Relaxed structures from a DFT study of interstitial H near the interface of amorphous HfO2 on amorphous In3GaZn2O8

They can include metastable forms and reference structures, such as a clean host or a free molecule. Learned potentials proposed many of the starting structures, and made any amorphous part.

A periodic cell (Ga10HHf40In30O160Zn20, net moment 1 μB), relaxed in r2SCAN:
261
Lattice="11 0 0 0 11 0 0 0 26.6804" pbc="T T T"
O 4.329 5.709 0.319
In 1.724 9.251 0.299
O 5.083 10.966 0.493
Ga 0.824 4.084 0.743
O 3.475 8.24 0.716
O 10.477 5.376 0.878
In 9.601 1.838 0.969
Zn 5.072 1.846 1.072
O 0.406 7.758 1.126
O 6.978 5.283 1.436
Zn 6.898 7.381 1.443
O 7.408 9.65 1.494
O 8.847 7.331 1.568
In 9.617 9.373 1.819
O 0.551 2.617 1.898
O 0.707 10.184 1.927
O 1.924 5.033 2.001
In 4.85 9.492 1.98
In 1.829 0.953 2.088
In 3.662 6.472 2.11
In 8.871 5.258 2.327
Zn 7.234 0.378 2.369
O 3.553 2.152 2.389
Ga 0.741 6.456 2.424
O 9.242 0.39 2.485
O 6.389 2.231 2.532
Zn 5.931 4.09 2.501
O 9.111 3.19 2.747
O 5.378 7.588 2.762
O 3.131 10.4 2.958
Zn 3.017 3.771 3.323
O 2.135 7.323 3.303
O 4.582 4.998 3.482
O 5.785 10.667 3.57
O 10.514 5.874 3.662
Zn 4.29 0.882 3.793
In 1.57 9.225 3.781
O 10.284 9.059 3.904
Zn 7.754 2.415 3.97
In 10.966 3.421 3.969
O 0.708 1.285 4.215
O 7.884 5.609 4.223
In 9.976 0.11 4.53
In 5.765 6.565 4.67
In 9.246 7.356 4.694
O 8.023 0.667 4.941
O 1.852 3.847 4.851
O 7.28 8.067 4.902
O 3.533 1.382 5.44
In 6.654 9.919 5.36
O 9.778 3.658 5.648
O 7.045 3.074 5.666
Ga 8.072 4.641 5.843
O 3.87 6.877 5.75
O 1.891 9.162 5.843
In 1.563 1.375 6.188
In 2.614 5.236 6.228
O 6.304 5.463 6.352
O 4.757 9.703 6.384
O 10.744 0.099 6.518
O 9.891 7.992 6.56
Ga 3.415 8.422 6.623
Zn 5.482 3.564 6.847
Ga 4.254 0.431 6.85
In 7.641 1.427 6.951
Zn 0.325 9.212 6.975
O 7.501 10.354 7.226
O 5.576 1.554 7.415
O 8.797 5.362 7.428
O 0.994 5.574 7.439
O 3.799 4.164 7.507
In 10.544 4.022 7.671
O 2.721 0.402 7.843
O 0.854 2.343 7.933
Ga 9.125 7.106 7.932
O 9.075 2.328 8.098
Zn 6.45 6.032 8.146
O 2.99 8.092 8.442
In 10.347 0.599 8.556
O 6.358 4.046 8.784
O 7.529 7.586 8.758
O 0.541 9.758 8.878
Zn 1.392 6.69 8.976
In 7.047 9.71 9.119
O 10.386 7.033 9.28
Zn 5.415 1.306 9.409
Zn 2.122 2.06 9.373
In 2.652 9.97 9.439
In 4.356 4.442 9.542
O 4.92 10.383 9.616
O 7.279 1.143 9.726
O 9.094 10.028 9.743
In 8.021 3.332 9.765
O 10.032 4.258 9.804
O 5.329 6.395 9.753
O 4.005 2.444 9.909
O 2.679 5.633 10.169
Ga 10.533 8.788 10.268
O 10.454 1.226 10.514
In 3.727 7.387 10.61
O 2.31 0.523 10.744
O 1.31 7.896 10.732
Ga 9.778 5.919 10.78
In 6.982 7.072 11.026
O 1.656 3.015 11.181
O 7.983 5.265 11.171
O 6.608 9.105 11.164
In 8.568 0.557 11.257
O 9.151 7.666 11.339
In 10.618 3.054 11.611
O 3.49 9.15 11.626
Ga 5.108 10.133 11.58
Zn 0.765 0.377 11.839
O 8.504 2.687 11.777
In 3.564 1.95 11.95
O 4.051 4.081 12.102
In 2.06 4.858 12.057
O 10.845 9.674 12.07
O 10.876 5.263 12.165
O 5.427 0.893 12.252
O 5.265 6.813 12.463
In 1.396 8.335 12.784
Zn 8.069 4.229 12.895
O 8.085 10.69 13.048
In 9.143 8.787 13.108
O 10.81 1.482 13.152
Ga 4.985 5.158 13.217
O 2.272 6.479 13.433
O 2.608 0.993 13.575
O 5.202 9.859 13.688
O 6.404 4.153 13.776
O 1.217 3.884 13.92
O 10.7 7.559 13.929
Zn 5.814 8.024 13.927
O 7.679 7.678 14.013
Hf 6.371 0.418 14.199
Hf 0.073 5.628 14.326
Zn 3.381 10.373 14.329
O 9.262 4.604 14.373
Zn 9.784 0.675 14.666
Hf 1.175 2.033 14.671
O 2.269 8.77 14.713
O 4.334 5.316 14.982
O 5.214 1.94 15.08
O 8.085 0.418 15.402
Hf 3.127 6.97 15.392
O 0.476 10.905 15.387
Zn 8.277 6.702 15.5
O 10.415 2.389 15.671
Hf 5.811 3.912 15.733
O 4.914 7.965 15.668
O 1.531 5.805 15.898
O 2.451 2.378 16.224
O 10.006 5.96 16.217
O 5.864 10.778 16.183
O 3.124 10.745 16.294
O 7.49 2.806 16.353
Hf 9.255 3.855 16.361
O 6.963 5.454 16.358
Hf 1.412 9.743 16.653
Hf 4.36 1.227 16.84
O 7.678 7.947 17.029
Hf 5.843 8.94 17.161
Hf 7.799 0.914 17.312
O 4.653 3.416 17.328
O 2.555 7.846 17.326
O 10.861 8.234 17.532
O 0.109 4.082 17.586
Hf 0.55 6.258 17.597
O 9.503 10.667 17.661
Hf 2.03 3.301 17.909
O 8.641 4.648 18.179
O 5.957 1.293 18.317
O 9.226 2.056 18.274
Hf 7.106 6.014 18.324
O 5.342 7.416 18.435
Hf 9.033 8.811 18.364
O 4.519 9.927 18.504
O 7.241 10.036 18.525
O 1.303 10.653 18.491
O 3.368 1.886 18.675
O 2.131 5.176 18.729
H 0.861 8.199 18.999
O 0.894 2.126 19.113
Hf 10.49 0.562 19.23
O 5.968 4.843 19.314
Hf 3.675 8.19 19.339
Hf 5.243 3.021 19.435
Hf 10.017 3.661 19.43
O 10.672 5.886 19.517
O 8.337 7.193 19.5
O 1.433 7.862 19.731
O 10.034 9.482 20.023
Hf 5.912 10.73 20.029
Hf 2.503 0.685 20.101
O 6.823 2.476 20.509
O 3.525 6.64 20.649
O 4.519 1.054 20.724
O 9.824 1.949 20.714
O 8.699 4.518 20.709
Hf 1.474 5.747 20.655
O 2.713 9.737 20.783
O 5.09 9.055 20.89
O 0.622 0.215 21.035
O 0.484 3.991 21.035
O 4.254 3.714 21.105
Hf 9.28 6.361 21.162
Hf 0.664 9.18 21.351
O 7.326 10.675 21.396
O 2.286 1.937 21.721
O 0.103 7.002 21.869
Hf 7.491 3.507 22.013
Hf 0.3 2.147 22.116
O 8.041 7.64 22.111
Hf 4.372 5.511 22.19
O 6.39 5.22 22.363
O 2.23 5.624 22.535
Hf 4.146 2.167 22.647
Hf 3.91 9.142 22.59
Hf 8.175 9.555 22.704
O 10.205 9.419 22.842
O 1.962 8.57 22.865
O 4.178 0.045 23.108
O 8.834 5.356 23.067
O 6.182 2.378 23.243
O 4.797 7.356 23.241
O 8.903 2.617 23.281
O 4.035 4.077 23.598
O 0.582 0.674 23.748
O 0.443 3.262 23.819
Hf 7.236 6.599 23.806
Hf 1.351 6.857 23.851
O 7.219 8.668 24.266
O 8.606 10.939 24.265
O 3.217 1.864 24.553
Hf 9.723 4.205 24.554
Hf 7.508 1.718 24.694
O 3.78 9.192 24.84
Hf 10.48 10.256 24.764
O 6.121 0.206 24.91
O 10.92 5.908 24.897
O 5.75 5.788 24.998
O 2.806 6.297 25.045
Hf 4.114 0.122 25.257
Hf 1.176 1.886 25.297
O 0.567 8.502 25.258
O 8.03 3.531 25.485
O 8.397 6.286 25.468
Hf 3.863 4.287 25.582
Hf 4.486 7.375 25.607
Hf 7.24 9.912 26.113
O 10.84 0.562 26.242
O 10.586 3.105 26.182
O 9.256 9.154 26.224
O 5.298 3.105 26.316
O 2.155 3.525 26.272
Zn 6.736 4.679 26.319
Hf 10.018 7.115 26.36
O 2.38 0.303 26.483
O 7.916 0.973 26.635
O 6.047 8.265 26.567

A periodic cell (Ga10HHf40In30O160Zn20, charge -1), relaxed in r2SCAN:
261
Lattice="11 0 0 0 11 0 0 0 26.6804" pbc="T T T"
O 7.9 0.956 0.008
O 4.325 5.719 0.346
In 1.713 9.242 0.257
O 5.049 0.007 0.524
Ga 0.843 4.074 0.747
O 3.449 8.245 0.743
O 10.51 5.386 0.921
In 9.623 1.83 0.956
Zn 5.059 1.875 1.08
O 0.388 7.785 1.136
O 6.993 5.293 1.446
Zn 6.9 7.382 1.435
O 7.412 9.636 1.492
O 8.847 7.328 1.607
In 9.607 9.381 1.795
O 0.58 2.606 1.922
O 0.696 10.21 1.903
In 1.879 0.947 1.984
O 1.932 5.04 1.998
In 4.86 9.492 1.952
In 3.647 6.495 2.123
Zn 7.213 0.424 2.238
In 8.877 5.254 2.346
O 3.564 2.157 2.416
Ga 0.72 6.447 2.406
O 9.228 0.4 2.483
O 6.41 2.275 2.519
Zn 5.911 4.116 2.474
O 9.135 3.19 2.768
O 5.375 7.6 2.774
O 3.127 10.404 2.936
Zn 3.02 3.787 3.305
O 2.1 7.326 3.308
O 4.588 5.013 3.49
O 5.788 10.709 3.526
O 10.503 5.908 3.674
In 1.531 9.243 3.699
Zn 4.248 0.853 3.822
O 10.26 9.086 3.89
Zn 7.737 2.427 3.974
In 10.991 3.387 3.983
O 7.884 5.621 4.244
O 0.688 1.276 4.258
In 9.944 0.126 4.515
In 5.77 6.584 4.671
In 9.237 7.373 4.671
O 1.855 3.932 4.807
O 7.284 8.101 4.876
O 8.008 0.697 4.955
In 6.64 9.954 5.309
O 3.502 1.357 5.472
O 9.794 3.664 5.641
O 7.052 3.101 5.687
O 3.839 6.925 5.674
O 1.846 9.306 5.753
Ga 8.087 4.654 5.862
In 1.543 1.181 6.22
In 2.615 5.275 6.213
O 4.742 9.724 6.314
O 6.316 5.521 6.374
O 10.663 0.054 6.516
O 9.904 7.949 6.549
Ga 3.355 8.484 6.519
Ga 4.257 0.426 6.891
Zn 5.498 3.602 6.878
In 7.628 1.431 6.978
Zn 0.323 9.186 6.978
O 7.455 10.355 7.197
O 5.562 1.585 7.408
O 8.827 5.33 7.445
O 3.825 4.253 7.506
O 1.018 5.557 7.459
In 10.588 3.998 7.661
O 2.729 0.316 7.883
O 0.864 2.279 7.913
Ga 9.154 7.069 7.94
O 9.091 2.341 8.076
Zn 6.368 6.082 8.182
O 2.851 8.114 8.257
In 10.332 0.596 8.563
O 7.546 7.57 8.746
O 6.339 4.095 8.8
O 0.51 9.777 8.854
Zn 1.483 6.747 8.964
In 7.032 9.688 9.091
O 10.431 7.041 9.277
Zn 5.419 1.321 9.422
Zn 2.134 1.965 9.357
In 2.65 9.817 9.518
In 4.319 4.486 9.564
O 4.969 10.391 9.583
O 7.294 1.196 9.665
In 8.03 3.377 9.737
O 9.068 10.043 9.719
O 10.058 4.258 9.784
O 5.282 6.45 9.83
O 3.996 2.464 9.875
O 2.656 5.676 10.224
Ga 10.53 8.819 10.259
O 10.447 1.221 10.517
O 2.323 0.478 10.73
O 1.356 8.046 10.704
Ga 9.817 5.928 10.77
In 7.022 7.08 11.017
O 8.023 5.278 11.148
In 3.767 7.219 11.118
In 8.538 0.579 11.232
O 1.665 2.987 11.177
O 6.65 9.107 11.15
O 9.183 7.685 11.325
In 10.611 3.057 11.593
O 3.559 9.184 11.607
Ga 5.166 10.151 11.565
O 8.491 2.701 11.737
Zn 0.785 0.419 11.861
In 3.587 1.95 11.922
O 4.074 4.111 12.074
In 2.041 4.817 12.1
O 10.831 9.721 12.077
O 5.458 0.913 12.206
O 10.887 5.255 12.156
O 5.407 6.795 12.541
In 1.373 8.371 12.795
Zn 8.062 4.227 12.883
O 8.071 10.703 13.009
In 9.156 8.819 13.104
O 10.843 1.561 13.155
O 2.616 6.618 13.179
Ga 4.975 5.142 13.273
O 2.64 1.026 13.551
O 5.249 9.884 13.675
O 6.406 4.138 13.77
O 10.73 7.52 13.845
O 1.277 3.975 13.96
O 7.739 7.7 14.041
Zn 5.885 8.066 14
Hf 6.409 0.441 14.223
Zn 3.429 10.404 14.323
O 9.25 4.526 14.357
Hf 10.992 5.605 14.374
Zn 9.834 0.779 14.704
Hf 1.239 2.071 14.696
O 2.281 8.8 14.684
O 4.326 5.322 15.016
O 5.226 1.946 15.061
O 0.567 0.03 15.345
O 8.139 0.416 15.374
Hf 3.146 7.012 15.397
Zn 8.268 6.739 15.569
O 10.493 2.46 15.693
O 4.925 8.007 15.676
Hf 5.869 3.909 15.752
O 1.453 6.013 15.878
O 2.505 2.452 16.23
O 9.972 5.928 16.166
O 5.931 10.803 16.202
O 7.511 2.775 16.335
O 3.213 10.779 16.261
Hf 9.252 3.872 16.426
O 6.994 5.442 16.386
Hf 1.43 9.795 16.622
Hf 4.395 1.268 16.849
O 7.627 7.95 17.049
O 10.948 8.453 17.162
Hf 5.817 8.96 17.237
Hf 7.807 0.861 17.317
O 4.764 3.413 17.346
O 2.636 7.911 17.321
O 0.082 4.134 17.625
O 9.501 10.649 17.64
Hf 0.464 6.503 17.706
Hf 1.956 3.333 17.927
H 9.705 6.939 18.108
O 8.602 4.622 18.242
O 5.969 1.282 18.338
O 9.225 2.038 18.268
Hf 9.128 8.709 18.284
Hf 7.077 6.028 18.387
O 5.3 7.385 18.427
O 7.242 10.019 18.536
O 1.341 10.694 18.453
O 4.5 9.902 18.58
O 3.366 1.926 18.679
O 2.168 5.154 18.758
O 0.866 2.121 19.116
Hf 10.49 0.52 19.216
Hf 3.542 8.123 19.275
Hf 5.243 3.006 19.447
O 5.969 4.837 19.399
Hf 10.022 3.636 19.465
O 10.659 5.77 19.633
O 8.2 7.198 19.631
O 1.395 7.675 19.685
O 10.052 9.433 19.953
Hf 2.533 0.631 20.054
Hf 5.958 10.711 20.067
O 6.806 2.441 20.548
Hf 1.496 5.732 20.647
O 4.527 1.03 20.73
O 9.832 1.878 20.722
O 3.584 6.627 20.668
O 2.735 9.636 20.703
O 8.712 4.454 20.788
O 0.669 0.137 20.987
O 5.184 9.098 21.012
O 4.258 3.687 21.139
O 0.511 3.916 21.075
Hf 9.25 6.328 21.166
Hf 0.7 9.034 21.184
O 7.422 10.716 21.391
O 2.309 1.873 21.7
O 0.072 6.977 21.917
Hf 7.454 3.484 22.04
Hf 0.334 2.09 22.068
Hf 4.373 5.495 22.187
O 8.045 7.618 22.187
O 6.384 5.214 22.401
O 2.245 5.62 22.548
Hf 4.135 2.139 22.641
Hf 3.916 9.116 22.571
Hf 8.178 9.541 22.7
O 1.954 8.547 22.824
O 10.193 9.424 22.797
O 4.176 0.018 23.125
O 8.81 5.338 23.129
O 6.161 2.354 23.298
O 8.856 2.591 23.315
O 4.78 7.346 23.303
O 4.023 4.056 23.617
O 0.624 0.636 23.741
O 0.418 3.205 23.816
Hf 7.229 6.593 23.831
Hf 1.334 6.857 23.819
O 7.212 8.66 24.306
O 8.594 10.915 24.302
Hf 9.726 4.169 24.541
O 3.205 1.835 24.559
Hf 7.497 1.708 24.719
Hf 10.497 10.238 24.694
O 6.117 0.182 24.942
O 10.904 5.894 24.904
O 3.722 9.189 24.882
O 5.733 5.772 25.028
O 2.779 6.293 25.072
O 0.564 8.489 25.246
Hf 4.111 0.11 25.256
Hf 1.171 1.88 25.275
O 8.063 3.5 25.546
O 8.364 6.301 25.533
Hf 3.868 4.3 25.587
Hf 4.459 7.368 25.6
Hf 7.262 9.876 26.09
O 10.826 0.563 26.208
O 10.611 3.118 26.212
O 9.277 9.138 26.234
O 5.308 3.123 26.334
O 2.177 3.496 26.29
Zn 6.763 4.687 26.32
Hf 10.019 7.1 26.357
O 2.372 0.305 26.514
O 6.003 8.287 26.6

A periodic cell (Ga10HHf40In30O160Zn20, net moment 1 μB), relaxed in r2SCAN:
261
Lattice="11 0 0 0 11 0 0 0 26.6804" pbc="T T T"
O 4.369 5.726 0.342
In 1.728 9.238 0.268
O 5.077 10.996 0.51
Ga 0.845 4.071 0.742
O 3.478 8.247 0.726
O 10.515 5.382 0.929
In 9.63 1.826 0.953
Zn 5.078 1.862 1.082
O 0.407 7.777 1.136
O 7.013 5.282 1.433
Zn 6.906 7.367 1.426
O 7.421 9.657 1.488
O 8.854 7.332 1.591
In 9.615 9.381 1.799
O 0.587 2.6 1.914
O 0.701 10.206 1.903
In 1.886 0.944 1.977
O 1.947 5.04 1.983
In 4.871 9.494 1.957
In 3.66 6.495 2.113
Zn 7.224 0.41 2.303
O 3.575 2.149 2.415
In 8.887 5.254 2.351
Ga 0.734 6.44 2.412
O 9.237 0.401 2.482
O 6.431 2.265 2.512
Zn 5.923 4.109 2.462
O 9.146 3.189 2.768
O 5.389 7.597 2.763
O 3.13 10.398 2.928
Zn 3.028 3.786 3.296
O 2.117 7.328 3.3
O 4.599 5.01 3.476
O 5.78 10.698 3.547
O 10.509 5.914 3.677
In 1.536 9.24 3.705
Zn 4.238 0.846 3.831
O 10.262 9.081 3.893
Zn 7.75 2.436 3.975
In 10.992 3.376 3.988
O 7.885 5.617 4.243
O 0.685 1.272 4.265
In 9.942 0.12 4.519
In 5.765 6.575 4.668
In 9.236 7.37 4.677
O 1.855 3.934 4.791
O 8.001 0.687 4.947
O 7.279 8.091 4.885
In 6.632 9.939 5.33
O 3.489 1.343 5.481
O 9.781 3.65 5.643
O 7.039 3.095 5.681
O 3.833 6.912 5.682
O 1.842 9.293 5.762
Ga 8.077 4.649 5.861
In 1.53 1.173 6.23
In 2.6 5.265 6.213
O 4.736 9.711 6.339
O 6.306 5.508 6.37
O 10.653 0.044 6.523
Ga 3.348 8.467 6.532
O 9.89 7.942 6.558
Ga 4.246 0.417 6.899
Zn 5.484 3.594 6.875
In 7.617 1.432 6.963
Zn 0.312 9.176 6.979
O 7.452 10.358 7.212
O 5.553 1.576 7.417
O 8.811 5.32 7.449
O 3.808 4.235 7.503
O 1 5.537 7.462
In 10.564 3.984 7.669
O 2.718 0.31 7.893
O 0.84 2.266 7.922
Ga 9.132 7.06 7.943
O 9.064 2.33 8.089
Zn 6.352 6.067 8.178
O 2.836 8.097 8.273
In 10.301 0.582 8.566
O 6.32 4.084 8.806
O 7.524 7.56 8.752
O 0.486 9.764 8.862
Zn 1.453 6.727 8.963
In 7.013 9.68 9.101
O 10.405 7.024 9.284
Zn 5.402 1.317 9.426
Zn 2.116 1.952 9.355
In 2.625 9.813 9.514
In 4.297 4.468 9.557
O 4.955 10.385 9.596
O 7.271 1.201 9.713
O 9.042 10.033 9.733
In 8.001 3.357 9.759
O 10.03 4.245 9.801
O 5.257 6.436 9.82
O 3.971 2.449 9.887
O 2.629 5.651 10.23
Ga 10.5 8.8 10.256
O 10.418 1.21 10.521
O 2.296 0.466 10.737
O 1.329 8.018 10.711
Ga 9.787 5.912 10.78
In 6.99 7.066 11.014
In 3.732 7.217 11.075
O 1.637 2.973 11.192
O 7.989 5.263 11.17
O 6.631 9.097 11.171
In 8.52 0.564 11.258
O 9.155 7.665 11.327
In 10.589 3.041 11.595
O 3.526 9.169 11.602
Ga 5.135 10.136 11.568
O 8.478 2.695 11.779
Zn 0.75 0.392 11.85
In 3.542 1.931 11.931
O 4.04 4.084 12.09
In 2.013 4.803 12.111
O 10.791 9.699 12.074
O 5.419 0.905 12.229
O 10.851 5.248 12.184
O 5.35 6.782 12.53
In 1.33 8.359 12.789
Zn 8.042 4.223 12.91
In 9.112 8.796 13.099
O 8.056 10.695 13.051
O 10.805 1.518 13.157
O 2.543 6.596 13.213
Ga 4.965 5.12 13.257
O 2.597 1.004 13.57
O 5.197 9.867 13.67
O 6.388 4.134 13.807
O 10.693 7.522 13.884
O 1.215 3.942 13.965
O 7.696 7.661 14.021
Zn 5.851 8.056 13.981
Hf 6.34 0.448 14.21
Zn 3.369 10.374 14.331
O 9.186 4.615 14.423
Hf 10.968 5.61 14.389
Zn 9.767 0.732 14.685
Hf 1.171 2.046 14.691
O 2.222 8.783 14.683
O 4.291 5.311 14.995
O 5.186 1.962 15.093
Hf 3.115 6.997 15.347
O 8.052 0.505 15.385
O 0.468 10.954 15.377
Zn 8.257 6.695 15.539
O 10.428 2.443 15.674
O 4.868 7.995 15.664
Hf 5.794 3.929 15.776
O 1.472 5.925 15.856
O 2.452 2.392 16.229
O 5.833 10.788 16.164
O 9.985 5.979 16.264
O 3.108 10.733 16.284
O 7.464 2.855 16.391
Hf 9.256 3.885 16.445
O 6.904 5.495 16.397
Hf 1.355 9.751 16.662
Hf 4.318 1.231 16.841
O 7.612 8.005 16.972
Hf 5.771 8.968 17.188
Hf 7.77 0.967 17.313
O 2.493 7.844 17.309
O 4.622 3.448 17.354
O 10.794 8.316 17.375
O 0.141 4.147 17.602
O 9.468 10.733 17.62
Hf 0.638 6.439 17.683
Hf 2.032 3.349 17.913
O 9.235 2.13 18.233
O 8.62 4.687 18.217
Hf 8.991 8.841 18.234
O 5.924 1.304 18.299
Hf 7.059 6.044 18.362
O 5.302 7.415 18.427
O 4.466 9.925 18.532
O 7.203 10.062 18.498
O 1.281 10.693 18.459
O 3.353 1.895 18.678
O 2.191 5.211 18.731
O 0.897 2.166 19.116
Hf 10.483 0.624 19.188
Hf 5.229 3.014 19.441
Hf 10.047 3.725 19.446
O 5.976 4.835 19.371
O 8.35 7.241 19.435
Hf 3.586 8.157 19.368
O 10.692 5.882 19.534
O 1.463 7.729 19.781
O 9.902 9.634 19.95
Hf 5.901 10.714 20.038
Hf 2.496 0.666 20.082
O 6.831 2.439 20.483
H 9.857 8.404 20.545
O 4.517 1.046 20.722
O 9.819 1.972 20.695
O 8.711 4.552 20.733
Hf 1.542 5.771 20.676
O 3.629 6.599 20.67
O 2.72 9.706 20.744
O 5.092 9.047 20.906
O 0.621 0.176 20.984
O 0.507 3.986 21.047
O 4.271 3.69 21.135
Hf 9.328 6.409 21.164
Hf 0.711 9.062 21.247
O 7.305 10.667 21.418
O 2.297 1.905 21.717
Hf 7.514 3.474 21.971
O 0.161 6.884 21.993
Hf 0.312 2.136 22.078
O 7.98 7.611 22.09
Hf 4.418 5.486 22.215
O 6.429 5.174 22.405
Hf 4.156 2.142 22.647
O 2.312 5.617 22.562
Hf 3.923 9.123 22.587
Hf 8.191 9.521 22.677
O 1.969 8.562 22.832
O 10.217 9.386 22.8
O 4.207 0.019 23.111
O 8.889 5.393 23.1
O 6.205 2.341 23.231
O 8.918 2.609 23.264
O 4.822 7.359 23.277
O 4.071 4.037 23.63
O 0.602 0.658 23.723
O 0.45 3.24 23.813
Hf 7.269 6.573 23.811
Hf 1.364 6.843 23.843
O 7.282 8.641 24.285
O 8.624 10.916 24.252
Hf 9.74 4.201 24.538
O 3.216 1.82 24.55
Hf 7.532 1.7 24.666
Hf 10.509 10.239 24.702
O 6.141 0.184 24.921
O 10.959 5.885 24.941
O 3.757 9.185 24.858
O 5.772 5.784 25.011
O 2.83 6.277 25.07
O 0.589 8.489 25.243
Hf 4.134 0.108 25.257
Hf 1.182 1.884 25.264
O 8.055 3.505 25.476
O 8.414 6.259 25.51
Hf 3.875 4.306 25.599
Hf 4.501 7.37 25.598
Hf 7.285 9.894 26.092
O 10.852 0.559 26.203
O 10.609 3.116 26.2
O 9.294 9.146 26.229
O 5.309 3.13 26.35
O 2.184 3.493 26.285
Zn 6.773 4.668 26.311
Hf 10.036 7.1 26.366
O 2.393 0.296 26.507
O 7.939 0.96 26.634
O 6.046 8.287 26.578
